Relaxed structures: P63/mmc Zr(10-11) on R-3m RbTbS2(10-14)

6 cells of Zr(10-11) on 3 of RbTbS2(10-14), with [1-543] along [3-2-1-1]; the film is strained by +0.6% and −4.8% in the plane and +2.0% along its normal. The learned potential PET-MAD placed the film on the substrate, for up to three pairs of terminations. DFT then relaxed up to 6 Å on each side of the interface, with the rest of the substrate held and the rest of the film rigid, and the same atoms of each slab alone.

The interface (Rb21S42Tb21Zr60), relaxed in r2SCAN+rVV10:
144
Lattice="4.062 8.9391 0 -8.1239 8.9391 0 0 0 44.8" pbc="T T F"
Rb -4.057 6.745 6.824
Rb 0.005 6.745 6.824
Rb -4.057 15.684 6.824
S -6.091 9.431 6.864
S -2.029 9.431 6.864
S 2.033 9.431 6.864
Tb -0.001 2.213 7.297
S -2.03 4.123 7.288
Tb -4.063 11.152 7.297
Tb -0.001 11.152 7.297
S -6.092 13.062 7.288
S -2.03 13.062 7.288
S 0 2.313 9.934
S -4.062 11.252 9.934
S 0 11.252 9.934
Tb -2.032 4.22 10.045
Rb -6.091 8.614 10.039
Rb -2.029 8.614 10.039
Rb 2.033 8.614 10.039
Tb -6.094 13.159 10.045
Tb -2.032 13.159 10.045
S -4.062 6.056 10.26
S 0 6.056 10.26
S -4.062 14.996 10.26
S -2.031 4.152 12.824
S -6.093 13.091 12.824
S -2.031 13.091 12.824
Rb 0 1.556 13.047
Tb -4.062 6.026 13.047
Tb 0 6.026 13.047
Rb -4.062 10.495 13.047
Rb 0 10.495 13.047
Tb -4.062 14.965 13.047
S -6.093 7.899 13.269
S -2.031 7.899 13.269
S 2.031 7.899 13.269
S -4.062 5.998 15.819
S 0 5.998 15.819
S -4.062 14.937 15.819
Rb -2.031 3.402 16.041
Tb -6.093 7.872 16.041
Tb -2.031 7.871 16.041
Tb 2.031 7.871 16.041
Rb -6.093 12.341 16.041
Rb -2.031 12.341 16.041
S 0 0.806 16.264
S -4.062 9.745 16.264
S 0 9.745 16.264
S -6.093 7.844 18.813
S -2.031 7.844 18.813
S 2.031 7.844 18.813
Tb 0 0.778 19.036
Rb -4.062 5.248 19.036
Rb 0 5.248 19.036
Tb -4.062 9.717 19.036
Tb 0 9.717 19.036
Rb -4.062 14.187 19.036
S -2.031 2.652 19.259
S -6.093 11.591 19.259
S -2.031 11.591 19.259
S -0.012 0.696 21.797
S -4.043 9.662 21.773
S -0.007 9.689 21.799
Rb -2.01 7.035 21.948
Rb -6.06 7.084 22.002
Rb 1.968 7.092 22.047
Tb -6.097 11.51 22.02
Tb -2.034 11.573 22.046
Tb -2.026 2.607 22.05
S 0.027 4.448 22.219
S -4.098 13.473 22.218
S -4.055 4.48 22.306
Rb -3.96 8.801 24.833
S -6.065 11.32 24.793
S -2.094 11.529 24.804
S -1.96 2.498 24.911
Rb -0.075 8.976 24.891
Tb -4.192 13.234 24.908
Rb -4.081 17.725 24.886
Tb 0.026 4.332 24.964
S -1.928 6.283 25.045
Tb 0.113 13.264 25.088
S 2.061 6.084 25.906
S -2.088 14.685 26.259
Zr -5.597 10.931 27.511
Zr -2.678 12.018 27.469
Zr -1.691 6.138 27.619
Zr -1.711 3.067 27.715
Zr 1.266 7.739 27.987
Zr -4.226 14.917 27.966
Zr 1.009 4.664 28.112
Zr -0.169 0.364 28.172
Zr -5.71 7.738 28.163
Zr -0.321 13.753 28.175
Zr -2.975 9.034 28.347
Zr -0.277 10.489 28.273
Zr -4.858 12.649 30.169
Zr 0.519 2.272 30.291
Zr -0.74 8.17 30.337
Zr 1.902 9.763 30.325
Zr -3.597 6.766 30.371
Zr -2.197 14.193 30.393
Zr -0.96 4.971 30.546
Zr 1.908 6.438 30.591
Zr -5.013 9.566 30.575
Zr -2.228 11.02 30.579
Zr 0.474 12.453 30.727
Zr -3.601 16.904 30.723
Zr -1.455 2.704 32.822
Zr 1.253 4.193 32.822
Zr -5.517 7.173 32.822
Zr -2.809 8.663 32.822
Zr -0.101 10.153 32.822
Zr -4.163 14.622 32.822
Zr -2.876 5.467 33.139
Zr -0.168 6.957 33.139
Zr 2.54 8.446 33.139
Zr -6.938 9.936 33.139
Zr -4.23 11.426 33.139
Zr -1.522 12.916 33.139
Zr -0.738 4.648 35.322
Zr 1.97 6.138 35.322
Zr -4.8 9.118 35.322
Zr -2.092 10.607 35.322
Zr 0.616 12.097 35.322
Zr -3.446 16.567 35.322
Zr -0.795 1.444 35.685
Zr -4.857 5.913 35.685
Zr -2.149 7.403 35.685
Zr 0.559 8.893 35.685
Zr -6.211 11.873 35.685
Zr -3.503 13.363 35.685
Zr -2.704 5.049 37.746
Zr 0.004 6.539 37.746
Zr 2.712 8.029 37.746
Zr -6.766 9.519 37.746
Zr -4.058 11.008 37.746
Zr -1.35 12.498 37.746
Zr -0.078 3.403 37.981
Zr -4.14 7.872 37.981
Zr -1.432 9.362 37.981
Zr 1.276 10.852 37.981
Zr -5.494 13.832 37.981
Zr -2.786 15.322 37.981

The strained slab of P63/mmc Zr(10-11) alone (Zr60), relaxed in r2SCAN+rVV10:
60
Lattice="4.062 8.9391 0 -8.1239 8.9391 0 0 0 23.04" pbc="T T F"
Zr -0.225 0.352 6.47
Zr -4.286 4.798 6.493
Zr -1.587 6.317 6.468
Zr 1.124 7.776 6.496
Zr -5.65 10.757 6.489
Zr -2.933 12.27 6.473
Zr -5.699 7.61 6.749
Zr -1.644 3.154 6.76
Zr 1.066 4.633 6.753
Zr -3.003 9.119 6.765
Zr -0.288 10.59 6.751
Zr -4.355 15.072 6.763
Zr 0.513 2.245 8.835
Zr -3.543 6.696 8.829
Zr -0.837 8.201 8.834
Zr 1.876 9.671 8.826
Zr -4.892 12.65 8.825
Zr -2.191 14.16 8.832
Zr -0.88 5.007 9.143
Zr -3.583 16.921 9.144
Zr 1.833 6.471 9.166
Zr -4.942 9.457 9.162
Zr -2.229 10.962 9.151
Zr 0.48 12.432 9.161
Zr -1.459 2.704 11.371
Zr 1.249 4.194 11.371
Zr -5.521 7.173 11.371
Zr -2.813 8.663 11.371
Zr -0.105 10.153 11.371
Zr -4.167 14.623 11.371
Zr -2.879 5.467 11.688
Zr -0.171 6.957 11.688
Zr 2.537 8.447 11.688
Zr -6.941 9.937 11.688
Zr -4.233 11.427 11.688
Zr -1.525 12.916 11.688
Zr -0.742 4.648 13.87
Zr 1.966 6.138 13.87
Zr -4.804 9.118 13.87
Zr -2.096 10.608 13.87
Zr 0.612 12.098 13.87
Zr -3.45 16.567 13.87
Zr -0.798 1.444 14.234
Zr -4.86 5.914 14.234
Zr -2.152 7.404 14.234
Zr 0.556 8.893 14.234
Zr -6.214 11.873 14.234
Zr -3.506 13.363 14.234
Zr -2.707 5.049 16.295
Zr 0.001 6.539 16.295
Zr 2.709 8.029 16.295
Zr -6.769 9.519 16.295
Zr -4.061 11.009 16.295
Zr -1.353 12.499 16.295
Zr -0.082 3.403 16.53
Zr -4.144 7.873 16.53
Zr -1.436 9.362 16.53
Zr 1.272 10.852 16.53
Zr -5.498 13.832 16.53
Zr -2.79 15.322 16.53
